Relaxed structures from a DFT study of the etch step HCl(g) → Cl (on 1 Al and 2 Ni) + H (on 1 Al and 1 Ni) (HCl breaking its H-Cl bond) on bare NiAl(110)

They can include metastable forms and reference structures, such as a clean host or a free molecule. Learned potentials proposed many of the starting structures, and made any amorphous part.

A slab (Al32ClHNi32), relaxed in r2SCAN+rVV10 with the first 32 atoms held:
66
Lattice="11.4299 0 0 -5.7149 8.0822 0 0 0 22.5" pbc="T T F"
Al 1.429 0 6
Al 4.286 0 6
Al 7.144 0 6
Al 10.001 0 6
Ni 0 2.021 6
Ni 2.857 2.021 6
Ni 5.715 2.021 6
Ni 8.572 2.021 6
Al -1.429 4.041 6
Al 1.429 4.041 6
Al 4.286 4.041 6
Al 7.144 4.041 6
Ni -2.857 6.062 6
Ni 0 6.062 6
Ni 2.857 6.062 6
Ni 5.715 6.062 6
Ni 0 0 8.021
Ni 2.857 0 8.021
Ni 5.715 0 8.021
Ni 8.572 0 8.021
Al -1.429 2.021 8.021
Al 1.429 2.021 8.021
Al 4.286 2.021 8.021
Al 7.144 2.021 8.021
Ni -2.857 4.041 8.021
Ni 0 4.041 8.021
Ni 2.858 4.041 8.021
Ni 5.715 4.041 8.021
Al -4.286 6.062 8.021
Al -1.429 6.062 8.021
Al 1.429 6.062 8.021
Al 4.286 6.062 8.021
Al 1.429 0 10.038
Al 4.287 0 10.038
Al 7.144 0 10.038
Al 10.001 0 10.037
Ni 0 2.02 10.011
Ni 2.858 2.022 10.009
Ni 5.715 2.02 10.011
Ni 8.572 2.021 10.011
Al -1.429 4.041 10.039
Al 1.426 4.041 10.036
Al 4.289 4.041 10.036
Al 7.144 4.041 10.039
Ni -2.857 6.062 10.012
Ni 0 6.062 10.011
Ni 2.857 6.06 10.009
Ni 5.715 6.062 10.011
Ni 5.716 0 11.941
Ni 8.572 0.001 11.939
Ni 11.428 0 11.941
Ni -2.857 4.041 11.942
Ni 0.002 4.041 11.942
Ni 2.858 4.041 11.94
Ni 5.713 4.041 11.942
Ni -2.857 8.081 11.939
Al -1.429 2.021 12.137
Al 1.431 2.019 12.134
Al 4.284 2.019 12.134
Al 7.143 2.021 12.137
Al -4.287 6.061 12.136
Al -1.428 6.061 12.137
Al 1.43 6.062 12.134
Al 4.284 6.063 12.134
H 2.871 4.037 14.286
Cl 2.875 4.041 15.591
